Relaxed structures: amorphous Si15Ga12S73

A learned potential made each cell by melting and quenching, and set its density. DFT then relaxed only the atoms.

A cell of the glass (Ga10S59Si12), relaxed in r2SCAN-D3:
81
Lattice="13.2178 0 0 0 13.2178 0 0 0 13.2178" pbc="T T T"
S 7.41 7.279 0.046
Si 2.913 2.498 0.135
S 12.361 11.842 0.063
S 4.243 5.887 0.287
Ga 6.896 9.601 0.478
Si 11.862 6.768 0.64
S 8.561 11.114 0.76
S 6.946 3.604 0.947
Si 9.267 6.818 0.975
S 10.623 8.468 0.964
S 5.704 13.204 1.172
S 2.265 8.47 1.406
S 2.537 6.556 1.572
Si 5.121 4.307 1.667
Ga 5.711 7.11 1.783
S 12.029 2.266 2.118
S 3.617 2.847 2.135
S 12.11 11.847 2.124
S 5.489 9.226 2.192
S 9.041 0.698 2.483
S 12.647 6.17 2.54
S 8.98 6.022 2.934
S 0.55 12.705 2.876
S 10.134 2.332 2.982
S 5.534 5.52 3.33
S 0.014 1.434 3.524
Si 10.903 6.446 3.766
S 7.395 11.279 4.135
Ga 9.041 12.821 4.498
S 5.523 0.816 4.777
S 11.03 8.28 4.765
S 11.436 4.712 4.982
S 3.993 11.259 5.009
S 10.936 12.005 5.35
S 7.285 7.885 5.394
Si 6.012 11.978 5.482
S 3.985 1.213 5.978
S 8.63 1.311 6.091
Ga 9.33 8.148 6.21
S 3.034 12.534 6.236
S 6.255 4.657 6.369
S 4.16 7.548 6.437
S 10.197 4.509 6.601
Si 6.09 6.788 6.74
Ga 10.73 0.425 6.846
S 0.869 6.051 6.798
S 12.342 1.936 7.078
S 6.288 11.748 7.538
S 9.891 6.134 7.651
S 12.793 9.388 7.652
Ga 7.669 0.283 7.907
Ga 2.92 6.318 7.892
S 9.267 9.412 8.035
Si 0.321 7.455 8.224
Si 5.841 4.742 8.451
S 6.599 6.717 8.842
S 9.751 0.025 8.942
S 3.813 4.476 8.889
Si 11.126 9.011 8.909
Ga 13.047 1.252 9.027
S 6.133 1.596 8.962
S 11.583 6.865 9.261
S 7.131 3.328 9.446
S 1.921 7.615 9.545
S 0.012 12.352 9.58
S 1.197 2.729 9.938
Ga 11.156 11.963 10.228
S 10.972 9.822 10.844
S 11.781 1.777 11.622
S 7.709 0.682 11.824
Si 0.702 2.144 11.889
S 4.398 2.681 11.89
S 6.027 10.73 11.922
S 0.208 7.041 12.422
S 11.008 13.148 12.435
S 1.816 0.672 12.95
S 0.898 8.857 12.956
Si 7.037 12.269 12.998
Ga 6.141 1.795 13.053
S 1.239 3.827 13.067
S 10.417 5.403 13.067

A cell of the glass (Ga10S59Si12), relaxed in r2SCAN-D3:
81
Lattice="13.2178 0 0 0 13.2178 0 0 0 13.2178" pbc="T T T"
Ga 7.702 5.808 0.021
S 1.367 12.006 0.011
S 0.44 2.413 0.25
S 4.251 1.129 0.266
Si 7.62 11.669 0.322
Si 0.92 7.765 0.447
S 12.412 8.967 0.426
S 11.215 12.327 0.455
Si 6.911 8.999 0.738
S 5.709 10.787 0.769
S 9.586 2.242 0.968
S 2.075 2.145 1.349
Ga 13.023 10.869 1.408
S 5.786 1.492 1.494
Ga 2.69 13.059 1.513
Si 10.012 0.337 1.743
S 8.259 5.192 2.145
S 2.509 9.48 2.349
S 8.32 12.391 2.267
S 1.786 7.562 2.422
S 7.509 8.74 2.803
S 0.18 4.914 3.171
S 11.418 4.962 3.369
Si 7.535 6.706 3.406
S 11.208 0.75 3.523
S 12.817 11.326 3.528
S 3.303 12.491 3.488
Ga 1.759 10.906 4.043
S 9.957 2.251 4.275
S 5.852 5.916 4.399
S 9.112 7.242 4.873
S 1.142 4.679 4.989
S 4.961 9.731 5.007
Ga 11.187 4.819 5.703
Ga 5.325 7.622 5.701
S 10.965 2.533 6.057
S 9.21 5.688 6.22
S 1.643 10.267 6.167
S 0.009 5.513 6.424
S 6.631 12.313 6.363
S 3.572 0.492 6.56
Si 3.581 9.582 6.623
S 11.943 8.417 6.871
S 11.106 10.316 6.934
S 7.257 2.589 6.97
S 7.331 8.354 7.028
S 3.658 7.507 7.166
S 0.425 1.262 7.611
Si 7.275 0.602 7.737
Si 4.951 12.458 7.66
Ga 9.288 2.458 7.899
S 3.132 3.578 8.016
Si 2.51 1.501 8.06
S 9.23 0.281 8.446
S 4.228 10.625 8.411
S 11.159 7.461 8.52
S 12.06 11.188 8.517
S 7.782 7.379 8.66
S 6.801 5.684 8.963
S 10.158 3.964 9.243
S 5.768 0.345 9.264
S 1.462 6.425 9.487
Si 0.441 1.454 9.73
Si 2.087 4.39 9.694
S 2.466 0.818 10.093
S 12.067 8.406 10.135
S 0.208 3.512 10.198
S 11.19 10.258 10.156
Ga 8.532 4.783 10.519
S 12.12 0.416 10.681
S 3.315 4.675 11.442
Si 1.964 6.338 11.551
S 9.364 6.346 11.846
S 6.988 3.793 12.012
S 7.733 13.124 12.026
S 2.515 8.241 12.308
Ga 12.931 0.34 12.754
S 0.335 5.886 12.886
S 8.599 9.867 12.924
Ga 7.585 1.878 13.147
S 5.968 7.308 13.168

A cell of the glass (Ga10S59Si12), relaxed in r2SCAN-D3:
81
Lattice="13.2178 0 0 0 13.2178 0 0 0 13.2178" pbc="T T T"
S 12.941 3.571 0.084
Si 10.864 3.725 0.438
S 7.726 12.313 0.467
Ga 2.524 8.62 0.669
S 10.098 1.719 0.841
S 3.729 6.79 0.773
S 0.32 8.283 1.284
S 10.992 11.886 1.353
S 10.253 8.284 1.638
S 3.543 10.409 1.701
S 10.291 4.569 2.32
Si 11.165 10.047 2.384
Ga 9.033 2.736 2.602
S 0.063 9.694 2.739
S 6.835 2.703 2.83
Ga 3.298 6.39 2.88
S 1.007 2.699 3.482
Si 9.439 8.38 3.608
S 4.147 4.484 3.732
S 7.4 7.869 3.685
S 3.223 9.977 3.68
S 1.251 6.183 3.828
S 6.531 12.248 4
S 10.033 10.394 4.129
S 9.51 1.032 4.213
S 4.557 12.416 4.241
Si 2.149 4.312 4.343
S 3.957 8.284 4.368
Ga 7.187 1.266 4.478
S 10.225 7.117 5.114
Si 0.29 2.728 5.474
Si 8.141 6.964 5.5
S 11.752 4.043 5.565
Ga 10.76 1.953 5.809
S 7.495 5 5.975
S 12.742 0.908 6.176
S 4.491 1.328 6.337
S 4.136 12.508 6.284
S 1.887 3.742 6.415
S 6.491 1.589 6.632
S 4.432 5.847 7.075
S 7.371 8.013 7.172
S 8.352 11.481 7.186
Si 6.484 6.106 7.538
S 10.271 12.428 7.47
S 9.549 2.552 7.693
S 1.452 7.248 7.836
Ga 11.305 4.197 7.926
S 11.025 6.341 8.364
S 4.362 8.92 8.502
Si 3.423 7.018 8.576
S 10.125 0.72 8.729
S 7.394 11.819 8.927
Ga 13.194 6.134 9.091
S 13.039 3.707 9.326
S 6.986 5.58 9.527
S 0.206 10.989 9.637
S 4.805 2.739 9.861
S 12.224 9.446 10.202
Si 5.231 4.75 10.441
S 8.364 10.737 10.414
S 3.492 6.001 10.474
S 3.445 11.956 10.538
Ga 4.222 9.736 10.57
S 7.448 8.932 10.673
S 7.82 1.658 10.874
S 0.005 6.602 11.285
Si 1.69 11.123 11.261
Ga 12.245 4.575 11.395
S 10.936 13.064 11.382
Si 5.993 2.381 11.628
S 2.188 9.061 11.624
S 10.044 4.58 11.914
S 5.887 9.202 11.989
S 11.62 9.653 12.141
Ga 8.955 0.533 12.438
S 5.912 4.372 12.432
Si 11.906 11.755 12.654
S 5.893 12.5 12.79
S 0.79 12.154 12.887
S 5.134 1.167 13.175

A cell of the glass (Ga10S59Si12), relaxed in r2SCAN-D3:
81
Lattice="13.2178 0 0 0 13.2178 0 0 0 13.2178" pbc="T T T"
S 6.22 0.255 0.207
S 4.16 3.108 0.283
Si 11.049 8.516 0.55
S 13.086 7.952 0.607
S 3.206 1.466 0.749
S 9.885 6.738 0.944
S 6.79 7.91 1.505
S 1.071 4.395 1.795
S 10.89 10.1 1.923
S 3.06 7.694 2.33
S 0.293 0.565 2.382
Ga 1.676 2.358 2.42
S 4.807 4.543 2.415
Si 8.435 7.02 2.495
Ga 12.796 9.041 2.598
Ga 2.661 5.496 2.884
S 8.266 5.039 3.14
Ga 5.267 8.237 3.078
S 11.317 3.073 3.377
S 1.043 10.461 3.444
S 12.234 6.982 3.674
S 4.491 10.254 3.76
Si 12.14 1.121 3.851
S 3.355 1.746 3.869
Si 2.661 9.21 3.923
S 8.904 8.461 4.057
S 10.695 12.824 4.16
Si 4.288 3.604 4.308
Ga 7.054 5.253 5.022
S 5.782 7.181 5.018
S 2.839 4.939 5.077
Si 11.403 3.074 5.475
S 5.977 3.33 5.527
S 11.769 7.233 5.622
S 12.94 1.628 5.801
Si 9.536 7.443 5.779
S 2.227 8.341 5.786
Ga 9.785 0.408 6.069
S 7.605 12.886 6.183
S 9.55 2.689 6.321
S 12.49 4.807 6.354
Ga 4.224 7.671 6.621
S 8.545 5.848 6.657
S 9.99 9.005 7.234
S 4.765 9.701 7.626
S 7.136 0.554 7.958
S 4.174 6.061 8.144
S 10.602 12.944 8.128
S 11.691 4.542 8.192
S 0.735 7.137 8.598
S 10.286 7.537 8.624
S 6.242 9.366 8.975
Si 8.96 0.466 9.146
Si 13.201 5.344 9.547
Ga 2.855 6.946 9.716
S 4.576 12.457 9.848
S 1.548 3.968 9.921
Ga 12.158 7.927 9.927
S 9.475 2.361 10.03
S 8.225 5.292 10.085
S 3.035 0.448 10.386
S 5.925 2.478 10.558
S 8.358 12.236 10.662
S 3.136 8.912 10.808
S 1.381 12.37 10.755
Si 5.226 8.98 10.869
S 12.02 9.884 10.939
Si 7.835 3.37 10.953
S 12.011 5.969 11.132
S 2.428 5.3 11.252
S 5.628 6.862 11.296
S 7.647 6.671 11.492
Ga 6.044 12.195 11.575
S 10.307 9.069 11.812
S 12.307 1.208 11.937
S 9.83 12.167 12.292
S 6.084 10.108 12.413
S 0.563 13 12.482
Si 6.071 2.182 12.671
S 10.604 0.67 12.968
S 7.735 3.439 13.087

A cell of the glass (Ga10S60Si12), relaxed in r2SCAN-D3:
82
Lattice="13.2738 0 0 0 13.2738 0 0 0 13.2738" pbc="T T T"
S 2.291 2.359 0.094
S 10.214 5.238 0.263
S 4.341 9.666 0.272
Si 0.166 11.171 0.39
S 5.517 6.241 0.546
Ga 0.377 1.253 0.623
S 11.614 2.299 0.592
Si 2.266 9.402 0.768
S 11.416 11.355 1.037
Si 4.465 7.88 1.409
S 12.057 7.668 1.599
S 2.389 7.495 1.699
S 1.528 10.942 2.039
S 4.123 0.3 2.422
Ga 11.247 9.588 2.371
S 7.922 10.332 2.488
S 13.094 4.829 2.65
Si 6.073 6.062 2.6
S 0.367 0.834 2.927
S 8.074 5.483 3.01
S 9.197 8.96 3.211
S 5.522 8.009 3.268
S 8.398 12.117 3.326
S 7.495 1.939 3.369
S 5.267 12.243 3.409
S 5.043 4.505 3.612
S 11.298 4.633 3.566
Ga 0.502 2.955 3.791
Ga 2.492 0.806 4.002
Si 7.042 3.916 4.022
S 12.519 9.997 4.395
S 2.388 2.881 4.851
S 11.747 3.44 5.136
S 11.601 11.839 5.099
S 0.657 6.664 5.317
Si 7.354 1.626 5.492
S 10.417 6.78 5.478
Ga 9.112 11.744 5.478
Si 4.712 12.518 5.546
S 2.621 12.458 5.562
Ga 12.347 8.166 5.895
S 5.338 1.216 6.114
S 7.537 3.688 6.083
S 8.924 0.534 6.397
Ga 13.002 5.176 6.62
S 2.676 8.823 6.624
S 5.72 11.031 6.595
S 9.029 9.908 6.683
S 12.079 12.121 7.031
S 10.748 5.62 7.053
S 3.761 5.427 7.461
Ga 4.067 10.113 7.895
Ga 10.874 10.316 7.9
S 0.665 3.719 7.96
S 12.346 8.678 8.043
Si 3.233 7.427 8.106
Si 2.193 4.943 8.797
S 4.802 8.364 9.149
S 2.666 11.511 9.109
S 8.401 7.428 9.272
S 8.622 4.076 9.405
S 1.558 6.863 9.378
S 7.565 12.065 9.372
S 3.665 13.187 9.595
S 10.487 10.597 10.197
S 7.772 5.763 10.291
S 3.03 3.812 10.443
S 9.25 12.26 10.487
S 6.091 11.242 10.596
S 13.118 2.266 10.727
S 9.681 2.936 10.705
S 11.656 3.779 10.697
Ga 9.718 8.408 10.837
S 4.902 12.776 11.223
S 11.696 7.41 11.26
Si 1.439 3.407 11.773
S 0.499 12.822 12.445
S 0.853 9.511 12.475
S 0.464 5.136 12.597
Si 11.878 4.136 12.927
S 9.01 8.422 12.995
Si 10.796 7.302 13.167

A cell of the glass (Ga8S56Si12), relaxed in r2SCAN-D3:
76
Lattice="12.9469 0 0 0 12.9469 0 0 0 12.9469" pbc="T T T"
Ga 8.135 7.455 0.025
Si 6.368 10.511 0.121
S 9.988 8.66 0.66
S 11.255 5.379 0.83
S 0.585 2.112 1.023
S 7.744 5.681 1.404
Si 1.744 3.838 1.573
S 0.768 8.123 1.74
S 12.298 12.055 1.886
S 7.106 10.688 2.127
S 3.719 3.267 2.198
Si 9.677 5.596 2.221
S 7.886 12.605 2.239
S 6.444 1.086 2.428
Si 0.658 0.674 2.59
S 4.136 6.567 2.741
S 2.641 12.899 2.954
S 1.101 4.78 3.347
Ga 2.444 7.956 3.278
S 9.764 3.93 3.607
Si 3.256 4.853 3.58
S 3.801 9.794 3.639
S 9.969 7.144 3.727
Si 12.162 11.929 4.003
S 5.613 1.103 4.309
Si 2.521 11.276 4.389
S 12.637 1.015 4.482
S 10.171 11.251 4.595
S 6.961 5.541 4.846
Si 9.119 5.553 4.826
S 0.554 10.496 4.795
S 1.532 7.49 5.336
S 7.265 1.297 5.567
S 3.816 4.508 5.595
S 5.189 8.178 6.22
S 10.51 10.018 6.176
Ga 3.258 6.574 6.326
S 3.293 11.922 6.293
S 9.458 5.55 6.943
Si 7.33 5.567 6.898
S 6.916 11.216 6.951
Ga 4.75 10.4 7.064
S 6.672 0.293 7.225
S 6.496 7.512 7.76
S 10.336 11.351 7.791
S 0.39 12.337 7.907
S 6.394 4.184 8.166
S 0.94 8.901 8.429
S 3.133 6.326 8.633
Ga 5.291 5.886 9.148
Si 0.177 10.696 9.23
S 4.517 9.859 9.337
S 10.933 10.23 9.357
S 11.461 1.909 9.486
S 3.637 0.695 9.717
Ga 2.681 8.403 9.742
Ga 1.416 0.288 9.799
S 0.329 2.24 10.329
S 7.042 12.28 10.294
Ga 4.479 11.81 10.593
S 10.393 0.629 10.712
S 7.322 1.718 10.743
S 9.23 6.612 11.114
S 0.949 11.353 11.07
S 4.702 3.751 11.362
S 5.422 5.666 11.405
S 12.604 7.461 11.447
S 7.988 11.329 11.749
S 9.047 1.649 11.895
S 2.865 8.222 11.955
S 6.027 2.496 12.227
Si 10.789 7.053 12.467
S 6.152 8.486 12.639
S 1.727 5.027 12.732
S 4.598 11.602 12.812
Si 1.252 7.166 12.876
